Relaxed point defects in CaGe2O5 (Pbam)

Each is one defect in a periodic cell, named by the atoms that it adds and removes. Nearby atoms may have rearranged, and its site needn't be the most stable one. Unless it was free, the lattice is the bulk crystal's, which may come from another functional.

One interstitial Ca atom (Ca17Ge32O80, charge +2), loosely relaxed in r2SCAN:
129
Lattice="0 0 11.4447 -7.3145 -8.2941 5.7224 7.3145 -8.2941 5.7224" pbc="T T T"
O 0.739 -1.7 1.481
O 2.535 -3.478 2.86
Ge 0.781 -2.92 2.86
O 0.002 -4.141 4.054
O -4.44 -5.884 4.242
O 2.855 -5.866 4.227
O 0.739 -1.701 4.24
Ge -3.664 -4.16 4.308
Ge 3.657 -4.169 4.316
Ca -2.684 -6.929 5.546
O 1.201 -7.843 5.699
Ca 4.586 -6.917 5.716
Ca 1.014 -5.517 5.679
O -2.488 -4.629 5.722
O 2.505 -3.68 5.716
Ca -0.993 -2.768 5.709
O -6.215 -7.812 5.76
Ge 0.088 -8.315 7.107
Ge 7.192 -8.313 7.107
Ge -3.635 -4.144 7.127
O 0.781 -10.038 7.203
O -0.661 -6.49 7.216
O -4.305 -5.947 7.237
O 2.852 -5.85 7.211
O 0.828 -1.626 7.195
O -3.73 -8.356 7.405
O 3.626 -8.305 7.384
O 0.148 -4.026 7.36
O 2.513 -11.868 8.581
Ge 0.793 -11.261 8.581
Ge -2.916 -9.655 8.582
Ge 4.394 -9.529 8.582
O -1.182 -8.861 8.582
O 6.11 -8.926 8.582
O -6.36 -7.674 8.582
O 1.154 -7.734 8.582
Ge -4.713 -7.17 8.579
Ge 2.876 -7.072 8.582
Ca -2.328 -6.923 8.588
Ge -0.537 -5.149 8.582
O -2.363 -4.676 8.582
O 2.573 -3.482 8.582
Ge 0.904 -2.784 8.583
O -0.007 -12.456 9.776
O -3.735 -8.362 9.757
O 3.626 -8.305 9.78
O 0.146 -4.024 9.804
O -0.657 -6.488 9.948
O -4.301 -5.95 9.924
O -2.837 -10.76 9.991
O 4.413 -10.739 9.968
O 0.782 -10.038 9.961
O 2.851 -5.849 9.953
Ge -3.632 -4.144 10.036
O 0.829 -1.625 9.971
Ge 0.088 -8.316 10.056
Ge 7.192 -8.313 10.057
Ca 0.959 -13.821 11.432
O -2.499 -12.918 11.445
Ca -4.678 -9.679 11.444
O -1.14 -8.723 11.413
O -6.216 -7.813 11.405
Ca 4.587 -6.917 11.447
O -2.486 -4.63 11.442
O 2.504 -3.679 11.448
O 2.497 -12.019 11.461
Ca -0.97 -11.075 11.458
Ca 2.691 -9.699 11.461
O 6.093 -8.773 11.479
O 1.201 -7.844 11.465
Ca 1.014 -5.517 11.484
Ca -0.992 -2.768 11.458
Ca -2.685 -6.929 11.619
Ge 3.656 -4.169 12.848
O -0.877 -14.884 12.916
Ge -3.642 -12.433 12.85
O -2.839 -10.721 12.909
O 4.432 -10.726 12.924
O 0.772 -10.039 12.926
Ge 0.015 -8.304 12.863
Ge 7.28 -8.255 12.853
O -0.759 -6.576 12.926
O -4.439 -5.885 12.92
O 2.855 -5.866 12.936
Ge -3.663 -4.161 12.855
O 0.012 -12.484 13.113
O -3.697 -8.327 13.12
O 3.653 -8.301 13.111
O 0.003 -4.142 13.111
Ge -0.832 -13.678 14.304
O -2.53 -13.029 14.305
O 2.531 -11.92 14.305
Ge 0.798 -11.265 14.305
Ge -2.86 -9.534 14.306
Ge 4.453 -9.504 14.305
O -1.147 -8.877 14.304
O 6.182 -8.917 14.305
O 1.144 -7.719 14.304
O -6.226 -7.614 14.305
Ge -4.487 -7.1 14.304
Ge 2.861 -7.095 14.304
Ge -0.783 -5.354 14.305
O -2.52 -4.769 14.305
O 0.011 -12.482 15.496
O -3.697 -8.326 15.489
O 3.652 -8.302 15.498
O -0.876 -14.884 15.692
O -2.841 -10.72 15.702
O 4.433 -10.726 15.686
O 0.772 -10.039 15.684
Ge 0.016 -8.304 15.745
O -0.759 -6.576 15.683
Ge -3.643 -12.432 15.76
O 2.498 -12.021 17.146
Ca 2.69 -9.7 17.149
O 6.092 -8.773 17.13
Ca 0.96 -13.822 17.174
O -2.499 -12.918 17.164
Ca -0.97 -11.075 17.152
Ca -4.676 -9.678 17.167
O -1.14 -8.724 17.195
O -0.84 -14.865 18.642
O -2.838 -10.76 18.618
O 4.414 -10.74 18.641
O -0.005 -12.457 18.831
Ge -0.819 -13.659 20.026
O -2.538 -13.042 20.027
O -0.84 -14.864 21.411
Ge -0.033 -16.549 21.479

One interstitial Ca atom (Ca17Ge32O80, charge +1, atomic moments summing to 0.8 μB), loosely relaxed in r2SCAN:
129
Lattice="0 0 11.4447 -7.3145 -8.2941 5.7224 7.3145 -8.2941 5.7224" pbc="T T T"
O 0.74 -1.702 1.478
O 2.535 -3.478 2.859
Ge 0.782 -2.92 2.86
O 0.004 -4.14 4.056
O -4.441 -5.885 4.245
O 2.849 -5.865 4.229
O 0.74 -1.702 4.242
Ge -3.662 -4.16 4.308
Ge 3.656 -4.17 4.317
Ca -2.681 -6.928 5.55
O 1.202 -7.846 5.694
Ca 4.582 -6.917 5.716
Ca 1.01 -5.52 5.685
O -2.483 -4.627 5.714
O 2.503 -3.679 5.717
Ca -0.993 -2.767 5.709
O -6.217 -7.81 5.761
Ge 0.083 -8.316 7.105
Ge 7.189 -8.314 7.107
Ge -3.63 -4.142 7.127
O 0.785 -10.041 7.2
O -0.666 -6.497 7.206
O -4.304 -5.944 7.236
O 2.851 -5.848 7.21
O 0.835 -1.619 7.194
O -3.729 -8.359 7.4
O 3.626 -8.303 7.384
O 0.154 -4.016 7.357
O 2.514 -11.867 8.581
Ge 0.795 -11.261 8.581
Ge -2.913 -9.655 8.582
Ge 4.391 -9.528 8.582
O -1.18 -8.865 8.582
O 6.108 -8.934 8.582
O -6.374 -7.677 8.581
O 1.156 -7.73 8.583
Ge -4.719 -7.173 8.581
Ge 2.87 -7.071 8.583
Ca -2.327 -6.92 8.585
Ge -0.533 -5.145 8.581
O -2.361 -4.669 8.582
O 2.576 -3.478 8.583
Ge 0.907 -2.779 8.582
O -0.006 -12.458 9.777
O -3.733 -8.363 9.762
O 3.626 -8.303 9.781
O 0.151 -4.015 9.807
O -4.303 -5.946 9.927
O -2.835 -10.768 9.992
O 4.414 -10.736 9.969
O 0.785 -10.041 9.963
O -0.663 -6.496 9.958
O 2.851 -5.848 9.955
Ge -3.629 -4.142 10.036
O 0.836 -1.618 9.971
Ge 0.084 -8.316 10.058
Ge 7.19 -8.314 10.057
Ca 0.967 -13.821 11.436
O -2.499 -12.922 11.446
Ca -4.675 -9.678 11.44
O -1.143 -8.731 11.423
O -6.216 -7.81 11.404
Ca 4.584 -6.917 11.446
O -2.482 -4.628 11.45
O 2.503 -3.678 11.448
O 2.498 -12.016 11.457
Ca -0.969 -11.076 11.458
Ca 2.689 -9.7 11.462
O 6.091 -8.773 11.481
O 1.202 -7.846 11.47
Ca 1.01 -5.519 11.479
Ca -0.993 -2.768 11.458
Ca -2.682 -6.928 11.615
Ge 3.655 -4.17 12.848
O -0.887 -14.887 12.915
Ge -3.643 -12.434 12.85
O -2.838 -10.722 12.908
O 4.437 -10.718 12.921
O 0.771 -10.043 12.923
Ge 0.014 -8.308 12.864
O -0.759 -6.575 12.927
O -4.44 -5.886 12.919
O 2.85 -5.865 12.934
Ge -3.662 -4.161 12.855
O 0.009 -12.489 13.111
O -3.697 -8.328 13.119
O 3.654 -8.298 13.11
O 0.005 -4.141 13.109
Ge -0.835 -13.682 14.304
O -2.532 -13.03 14.306
O 2.529 -11.908 14.304
Ge 0.799 -11.268 14.304
Ge -2.859 -9.536 14.305
Ge 4.455 -9.502 14.305
O -1.15 -8.879 14.303
O 6.185 -8.915 14.305
O 1.144 -7.72 14.303
O -6.226 -7.606 14.305
Ge -4.486 -7.099 14.304
Ge 2.858 -7.094 14.304
Ge -0.783 -5.353 14.305
O -2.519 -4.769 14.305
O 0.007 -12.487 15.497
O -3.698 -8.327 15.49
O 3.652 -8.299 15.499
O -0.886 -14.887 15.693
O -2.839 -10.721 15.703
O 4.437 -10.718 15.689
O 0.772 -10.043 15.684
Ge 0.015 -8.308 15.744
O -0.759 -6.576 15.682
Ge -3.643 -12.432 15.76
Ca 2.689 -9.7 17.148
O 6.091 -8.774 17.128
Ca 0.967 -13.822 17.17
O -2.498 -12.921 17.164
O 2.498 -12.017 17.15
Ca -0.968 -11.076 17.152
Ca -4.674 -9.677 17.171
O -1.142 -8.731 17.185
Ge -0.032 -16.547 18.575
O -0.842 -14.864 18.64
O -2.835 -10.768 18.617
O 4.415 -10.737 18.64
O -0.004 -12.46 18.831
Ge -0.818 -13.66 20.027
O -2.539 -13.05 20.027
O -0.843 -14.864 21.414
Ge -0.031 -16.546 21.479

One interstitial Ge atom (Ca16Ge33O80, charge +4), loosely relaxed in r2SCAN:
129
Lattice="0 0 11.4447 -7.3145 -8.2941 5.7224 7.3145 -8.2941 5.7224" pbc="T T T"
O 0.848 -1.686 1.414
Ge 0.944 -2.802 2.785
O 2.558 -3.572 2.913
O -4.515 -5.867 4.181
O 3.167 -5.897 4.202
O 0.689 -1.86 4.265
O -0.094 -4.607 4.414
O -6.077 -7.792 5.723
O 0.954 -7.715 5.722
Ca -3.268 -7.132 5.723
Ca 4.756 -6.958 5.722
Ge -0.986 -5.57 5.722
Ca 1.658 -5.589 5.721
O -2.563 -4.731 5.722
O 2.702 -3.674 5.723
Ca -1.029 -2.68 5.722
O -0.093 -4.607 7.031
Ge -0.101 -8.387 7.119
Ge -7.258 -8.259 7.132
O 0.772 -10.009 7.174
O -1.237 -6.722 7.153
O 3.165 -5.897 7.242
O 0.688 -1.859 7.18
O -4.515 -5.868 7.264
O 3.613 -8.351 7.375
O -3.791 -8.377 7.456
O 2.517 -11.805 8.539
O 1.057 -7.561 8.481
O 2.556 -3.571 8.532
Ge 0.789 -11.213 8.56
Ge -2.868 -9.52 8.594
Ge 4.456 -9.534 8.568
O -1.15 -8.873 8.597
O 6.189 -8.915 8.562
O -6.177 -7.768 8.644
Ge 2.874 -7.122 8.583
Ge -0.858 -5.395 8.564
O -2.544 -4.748 8.575
Ge -4.475 -7.104 8.66
Ge 0.942 -2.8 8.66
O -0.01 -4.072 9.527
O 0.013 -12.396 9.762
O -3.636 -8.305 9.819
O 3.657 -8.325 9.77
O 0.838 -9.957 9.921
O -0.77 -6.53 9.947
O 2.861 -5.877 9.94
Ge -3.444 -12.419 10.028
Ge 3.559 -12.437 9.955
O 4.444 -10.772 9.968
O -2.776 -10.698 9.976
Ge 0.037 -8.265 10.024
Ge 7.257 -8.295 10.033
O -4.427 -5.865 9.995
Ge 3.67 -4.174 10.031
O 0.848 -1.686 10.032
Ge -3.642 -4.144 10.06
Ca 0.903 -13.779 11.445
O -2.313 -12.903 11.445
O 2.529 -12.01 11.445
Ca -0.886 -11.002 11.446
Ca -4.613 -9.689 11.446
Ca 2.691 -9.665 11.444
O 6.107 -8.761 11.445
O -1.108 -8.704 11.445
O -6.19 -7.924 11.445
O 1.188 -7.785 11.445
Ca -2.669 -6.922 11.445
Ca 4.612 -6.921 11.445
Ca 1.002 -5.509 11.444
O -2.452 -4.614 11.445
O 2.479 -3.726 11.445
Ca -0.989 -2.742 11.446
Ge -3.642 -4.145 12.83
O -0.713 -14.849 12.946
Ge -3.444 -12.42 12.863
Ge 3.559 -12.438 12.935
O 4.444 -10.773 12.922
O -2.775 -10.699 12.916
Ge 0.038 -8.265 12.865
Ge 7.256 -8.293 12.857
O -0.77 -6.53 12.942
O -4.425 -5.866 12.895
O 2.862 -5.878 12.948
Ge 3.672 -4.174 12.858
O 0.839 -9.957 12.97
O 0.014 -12.397 13.129
O -3.635 -8.305 13.072
O 3.658 -8.325 13.119
O -0.008 -4.074 13.363
O -6.177 -7.767 14.247
Ge -4.475 -7.104 14.23
Ge -0.74 -13.645 14.337
Ge 0.789 -11.214 14.33
Ge -2.867 -9.521 14.297
Ge 4.456 -9.535 14.322
O -1.149 -8.874 14.292
O 6.189 -8.914 14.327
Ge 2.876 -7.122 14.306
Ge -0.858 -5.396 14.325
O -2.543 -4.747 14.316
O -2.438 -12.987 14.355
O 2.517 -11.806 14.35
O 1.057 -7.56 14.408
O -3.791 -8.377 15.434
O 0.058 -12.456 15.526
O 3.612 -8.353 15.514
O -0.79 -14.874 15.7
O -2.892 -10.733 15.685
O 4.483 -10.744 15.696
O 0.773 -10.01 15.715
O -1.237 -6.721 15.735
Ge -0.1 -8.388 15.77
Ge -7.258 -8.258 15.758
Ca 1 -13.852 17.167
O -2.511 -12.927 17.167
O 2.516 -11.977 17.167
Ca -0.998 -11.14 17.168
Ca -4.613 -9.77 17.168
Ca 2.662 -9.683 17.168
O -1.254 -8.854 17.166
O 6.231 -8.743 17.168
O -0.79 -14.873 18.635
O 4.483 -10.744 18.64
O -2.892 -10.733 18.651
O 0.06 -12.457 18.808
Ge -0.74 -13.644 19.998
O -2.437 -12.986 19.98
O -0.713 -14.849 21.389

One interstitial Ge atom (Ca16Ge33O80, charge +2), loosely relaxed in r2SCAN:
129
Lattice="0 0 11.4447 -7.3145 -8.2941 5.7224 7.3145 -8.2941 5.7224" pbc="T T T"
O 0.753 -1.711 1.468
O 2.561 -3.442 2.853
Ge 0.791 -2.917 2.852
O 0.013 -4.147 4.044
O -4.437 -5.87 4.23
O 2.843 -5.861 4.223
O 0.752 -1.712 4.238
Ge 3.672 -4.185 4.315
Ge -3.658 -4.147 4.301
Ca -2.757 -6.924 5.604
O -6.175 -7.813 5.721
O 1.19 -7.813 5.705
Ca 4.626 -6.928 5.726
Ca 1.014 -5.5 5.669
O -2.501 -4.619 5.721
O 2.514 -3.694 5.714
Ca -1.002 -2.746 5.682
Ge 0.112 -8.353 7.082
Ge 7.289 -8.284 7.124
O 0.77 -10.049 7.21
O -4.452 -5.868 7.179
O 2.842 -5.855 7.202
O 0.811 -1.65 7.19
O -0.81 -6.52 7.28
O 0.111 -4.043 7.347
O -3.792 -8.45 7.369
O 3.627 -8.299 7.381
O 2.522 -11.85 8.575
Ge 0.797 -11.293 8.576
Ge -3.073 -9.71 8.575
Ge 4.439 -9.507 8.575
O 6.152 -8.886 8.575
O -1.238 -8.807 8.575
O -6.219 -7.668 8.576
O 1.118 -7.714 8.576
Ge -4.506 -7.087 8.575
Ge -2.098 -7.107 8.578
Ge 2.873 -7.07 8.575
Ge -0.672 -5.071 8.573
O -2.448 -4.655 8.575
O 2.561 -3.501 8.575
Ge 0.897 -2.798 8.576
O -0.011 -12.462 9.77
O -3.793 -8.452 9.781
O 3.628 -8.298 9.769
O 0.108 -4.042 9.8
O 0.773 -10.049 9.943
O -0.808 -6.52 9.871
O 2.84 -5.854 9.946
O -2.803 -10.799 9.978
O 4.429 -10.722 9.957
Ge 7.288 -8.285 10.027
O -4.451 -5.867 9.972
O 0.813 -1.649 9.962
Ge 0.114 -8.354 10.069
Ca 0.964 -13.816 11.439
O -2.489 -12.933 11.448
O 2.487 -11.977 11.424
O 6.134 -8.754 11.439
O -1.14 -8.716 11.394
O -6.177 -7.814 11.429
O 1.192 -7.814 11.447
Ca 4.626 -6.927 11.424
O -2.501 -4.619 11.43
O 2.511 -3.694 11.436
Ca -0.973 -11.078 11.456
Ca -4.687 -9.7 11.473
Ca 2.709 -9.683 11.458
Ca -2.756 -6.923 11.548
Ca 1.012 -5.5 11.478
Ca -1.001 -2.746 11.469
Ge -3.635 -12.447 12.848
Ge 3.635 -12.43 12.833
Ge 3.67 -4.185 12.835
O -0.809 -14.863 12.913
O -2.844 -10.727 12.909
O 4.429 -10.717 12.911
O 0.772 -9.999 12.915
Ge -0.003 -8.281 12.861
O -0.791 -6.57 12.905
O -4.436 -5.871 12.92
O 2.841 -5.861 12.926
Ge -3.656 -4.148 12.851
O 0.003 -12.44 13.106
O -3.691 -8.321 13.112
O 3.656 -8.288 13.104
O 0.013 -4.147 13.106
Ge -0.798 -13.659 14.298
O -2.526 -13.054 14.299
O 2.518 -11.847 14.298
Ge 0.787 -11.227 14.298
Ge -2.866 -9.527 14.298
Ge 4.453 -9.504 14.299
O -1.154 -8.871 14.298
O 6.182 -8.913 14.298
O 1.129 -7.678 14.298
O -6.215 -7.631 14.297
Ge -4.481 -7.09 14.298
Ge 2.862 -7.088 14.297
Ge -0.79 -5.353 14.297
O -2.514 -4.746 14.299
O 0.002 -12.439 15.491
O -3.691 -8.321 15.483
O 3.653 -8.29 15.492
O -0.809 -14.864 15.682
Ge -3.637 -12.446 15.748
O -2.846 -10.727 15.687
O 4.43 -10.716 15.687
O 0.771 -10 15.683
Ge -0.003 -8.281 15.736
O -0.791 -6.57 15.689
Ge 3.636 -12.428 15.762
O -2.491 -12.933 17.147
Ca -0.974 -11.078 17.141
Ca -4.686 -9.699 17.123
Ca 2.706 -9.682 17.139
Ca 0.966 -13.816 17.154
O 2.488 -11.977 17.172
O 6.136 -8.753 17.156
O -1.142 -8.716 17.202
Ge -0.026 -16.553 18.563
O -0.833 -14.87 18.633
O -2.803 -10.799 18.618
O 4.431 -10.723 18.64
O -0.007 -12.464 18.825
Ge -0.816 -13.675 20.02
O -2.541 -13.083 20.019
O -0.832 -14.87 21.406
Ge -0.023 -16.552 21.477

One interstitial Ge atom (Ca16Ge33O80, charge +3, atomic moments summing to 0.8 μB), loosely relaxed in r2SCAN:
129
Lattice="0 0 11.4447 -7.3145 -8.2941 5.7224 7.3145 -8.2941 5.7224" pbc="T T T"
O 0.813 -1.73 1.485
O 2.541 -3.583 2.908
Ge 0.85 -2.922 2.86
O -4.472 -5.873 4.202
O 3.151 -5.902 4.204
O -0.02 -4.369 4.16
O 0.709 -1.803 4.269
O -6.096 -7.835 5.723
O 1.022 -7.767 5.723
Ca -3.16 -7.136 5.722
Ca 4.756 -6.955 5.722
Ca 1.643 -5.602 5.721
Ge -0.866 -5.522 5.723
O -2.487 -4.722 5.723
O 2.668 -3.668 5.722
Ca -1.008 -2.652 5.723
Ge -0.078 -8.353 7.129
Ge -7.269 -8.3 7.139
O 0.761 -10.005 7.182
O -1.163 -6.652 7.233
O -4.471 -5.874 7.242
O 3.15 -5.902 7.239
O 0.709 -1.803 7.177
O -0.022 -4.371 7.284
O -3.785 -8.372 7.441
O 3.615 -8.35 7.382
O 1.071 -7.577 8.508
O 2.539 -3.584 8.537
O 2.518 -11.812 8.558
Ge 0.788 -11.219 8.563
Ge -2.872 -9.519 8.585
Ge 4.454 -9.541 8.569
O -1.149 -8.883 8.589
O 6.173 -8.903 8.574
O -6.182 -7.741 8.628
Ge -4.478 -7.1 8.645
Ge 2.88 -7.122 8.589
O -2.545 -4.742 8.604
Ge 0.85 -2.921 8.587
Ge -0.852 -5.376 8.65
O -0.005 -4.118 9.702
O 0.023 -12.418 9.767
O -3.638 -8.296 9.803
O 3.648 -8.339 9.773
O 0.828 -9.975 9.928
O 2.881 -5.887 9.948
Ge -3.478 -12.415 10.02
Ge 3.599 -12.445 9.963
O 4.459 -10.774 9.969
O -2.8 -10.696 9.972
Ge 0.017 -8.285 10.034
Ge 7.277 -8.295 10.032
O -0.785 -6.568 9.986
O -4.453 -5.862 9.985
Ge 3.668 -4.17 10.03
O 0.814 -1.73 9.962
Ca 0.928 -13.813 11.444
O -2.349 -12.897 11.445
O 2.555 -12.025 11.445
Ca -0.904 -11.028 11.445
Ca -4.626 -9.676 11.445
Ca 2.686 -9.681 11.445
O -1.129 -8.743 11.445
O 6.114 -8.743 11.445
O -6.18 -7.89 11.445
O 1.184 -7.818 11.446
Ca -2.682 -6.929 11.445
Ca 4.619 -6.918 11.445
Ca 1.01 -5.527 11.444
O -2.486 -4.621 11.445
O 2.486 -3.735 11.444
Ca -0.984 -2.762 11.447
O -0.72 -14.868 12.937
Ge -3.479 -12.416 12.869
Ge 3.599 -12.445 12.927
O 4.459 -10.774 12.922
O -2.8 -10.697 12.919
Ge 0.017 -8.285 12.857
Ge 7.277 -8.294 12.858
O -0.785 -6.568 12.904
O -4.452 -5.863 12.904
O 2.881 -5.887 12.94
Ge 3.668 -4.171 12.858
O 0.828 -9.974 12.963
O 0.023 -12.419 13.122
O -3.638 -8.296 13.087
O 3.648 -8.339 13.117
O -0.003 -4.12 13.187
Ge -4.478 -7.1 14.245
Ge -0.851 -5.375 14.24
Ge -0.751 -13.657 14.324
O -2.442 -12.978 14.346
O 2.517 -11.813 14.331
Ge 0.787 -11.22 14.326
Ge -2.873 -9.519 14.304
Ge 4.453 -9.541 14.322
O -1.149 -8.884 14.302
O 6.173 -8.904 14.316
O -6.183 -7.741 14.263
Ge 2.88 -7.122 14.3
O -2.544 -4.742 14.286
O 1.071 -7.576 14.383
O -3.785 -8.372 15.449
O 0.041 -12.452 15.516
O 3.613 -8.351 15.507
O -0.793 -14.875 15.695
O -2.899 -10.729 15.691
O 4.464 -10.743 15.699
O 0.762 -10.005 15.707
O -1.163 -6.652 15.656
Ge 3.65 -12.439 15.783
Ge -0.078 -8.354 15.762
Ge -7.269 -8.301 15.752
Ca 0.979 -13.844 17.167
O -2.501 -12.918 17.166
O 2.49 -11.974 17.167
Ca -1.004 -11.105 17.167
Ca -4.674 -9.775 17.168
Ca 2.655 -9.679 17.168
O -1.245 -8.778 17.168
O 6.214 -8.764 17.168
O -0.793 -14.874 18.639
Ge 3.65 -12.44 18.552
O -2.897 -10.729 18.645
O 4.464 -10.744 18.637
O 0.043 -12.453 18.818
Ge -0.751 -13.657 20.01
O -2.442 -12.978 19.988
O -0.72 -14.868 21.397

One interstitial Ge atom (Ca16Ge33O80, charge +1, atomic moments summing to 0.9 μB), loosely relaxed in r2SCAN:
129
Lattice="0 0 11.4447 -7.3145 -8.2941 5.7224 7.3145 -8.2941 5.7224" pbc="T T T"
O 0.765 -1.713 1.473
O 2.533 -3.493 2.852
Ge 0.789 -2.925 2.854
O 0.002 -4.151 4.046
O -4.42 -5.873 4.235
O 2.812 -5.861 4.228
O 0.765 -1.713 4.235
Ge -3.648 -4.153 4.303
Ge 3.64 -4.184 4.311
Ca -2.73 -6.945 5.618
O 1.202 -7.853 5.676
O -6.157 -7.793 5.731
Ca 4.622 -6.931 5.734
Ca 0.97 -5.519 5.706
O -2.497 -4.606 5.732
O 2.489 -3.697 5.717
Ca -1.02 -2.715 5.651
Ge 0.094 -8.39 7.046
O -0.793 -6.731 7.094
Ge 3.649 -4.166 7.126
O 0.772 -10.079 7.204
O 2.818 -5.867 7.202
O -4.439 -5.85 7.183
O 0.893 -1.576 7.198
O 0.074 -3.905 7.318
O -3.76 -8.42 7.364
O 3.629 -8.297 7.38
O 2.525 -11.867 8.575
Ge 0.799 -11.311 8.576
Ge -3.004 -9.652 8.575
Ge 4.443 -9.494 8.575
O 6.168 -8.891 8.576
O -1.259 -8.833 8.574
O 1.11 -7.758 8.576
O -6.18 -7.658 8.576
Ge -4.423 -7.076 8.575
Ge 2.831 -7.087 8.575
Ge -1.93 -6.992 8.576
Ge -0.727 -4.881 8.574
O -2.529 -4.49 8.576
O 2.53 -3.532 8.575
Ge 0.917 -2.724 8.576
O -0.014 -12.478 9.775
O -3.761 -8.421 9.787
O 3.629 -8.297 9.77
O 0.071 -3.903 9.83
O 4.425 -10.719 9.948
O 0.772 -10.079 9.948
O 2.817 -5.867 9.947
O -2.837 -10.797 9.968
O -4.438 -5.849 9.967
Ge 3.649 -4.164 10.025
O 0.892 -1.576 9.955
Ge 0.097 -8.389 10.105
O -0.792 -6.732 10.056
O -2.517 -12.939 11.446
O 2.481 -11.971 11.411
Ca -4.655 -9.695 11.446
O 6.159 -8.741 11.435
O -6.157 -7.792 11.421
Ca 4.622 -6.931 11.416
Ca 0.97 -5.518 11.441
O -2.496 -4.606 11.419
O 2.489 -3.697 11.433
Ca 0.983 -13.813 11.453
Ca -0.991 -11.108 11.459
Ca 2.707 -9.679 11.462
O -1.138 -8.82 11.466
O 1.204 -7.852 11.476
Ca -2.731 -6.946 11.531
Ca -1.02 -2.716 11.502
Ge 3.615 -12.402 12.831
Ge -3.648 -4.154 12.848
Ge 3.64 -4.185 12.839
Ge 0.007 -16.568 12.856
O -0.808 -14.87 12.917
O -2.873 -10.745 12.915
O 4.4 -10.67 12.89
O 0.795 -10.025 12.919
Ge 0 -8.318 12.867
O -0.785 -6.591 12.917
O -4.42 -5.874 12.916
O 2.813 -5.862 12.92
O -0.015 -12.45 13.107
O -3.682 -8.322 13.115
O 3.668 -8.264 13.104
O 0.003 -4.151 13.105
Ge -0.811 -13.666 14.298
O -2.546 -13.075 14.298
O 2.493 -11.831 14.298
Ge 0.777 -11.234 14.298
Ge -2.866 -9.536 14.297
Ge 4.457 -9.481 14.299
O -1.145 -8.915 14.297
O 6.21 -8.934 14.298
O 1.132 -7.708 14.297
O -6.22 -7.568 14.298
Ge -4.468 -7.087 14.298
Ge 2.852 -7.08 14.297
Ge -0.789 -5.369 14.297
O -2.509 -4.745 14.298
O -0.016 -12.449 15.488
O -3.682 -8.322 15.48
O 3.667 -8.265 15.492
Ge 0.006 -16.568 15.742
O -0.808 -14.869 15.679
O -2.874 -10.744 15.681
O 4.4 -10.67 15.708
O 0.795 -10.026 15.677
Ge 0.001 -8.319 15.728
O -0.784 -6.591 15.677
Ge 3.617 -12.402 15.765
Ca 0.984 -13.812 17.141
O -2.517 -12.939 17.149
Ca -0.992 -11.108 17.137
Ca 2.705 -9.679 17.135
O -1.138 -8.82 17.129
O 2.482 -11.972 17.185
Ca -4.655 -9.694 17.15
O 6.159 -8.741 17.162
Ge -0.007 -16.529 18.557
O -0.847 -14.869 18.632
O -2.837 -10.797 18.627
O 4.426 -10.72 18.649
O -0.013 -12.478 18.822
Ge -0.827 -13.675 20.02
O -2.558 -13.095 20.02
O -0.848 -14.869 21.408
Ge -0.007 -16.529 21.485
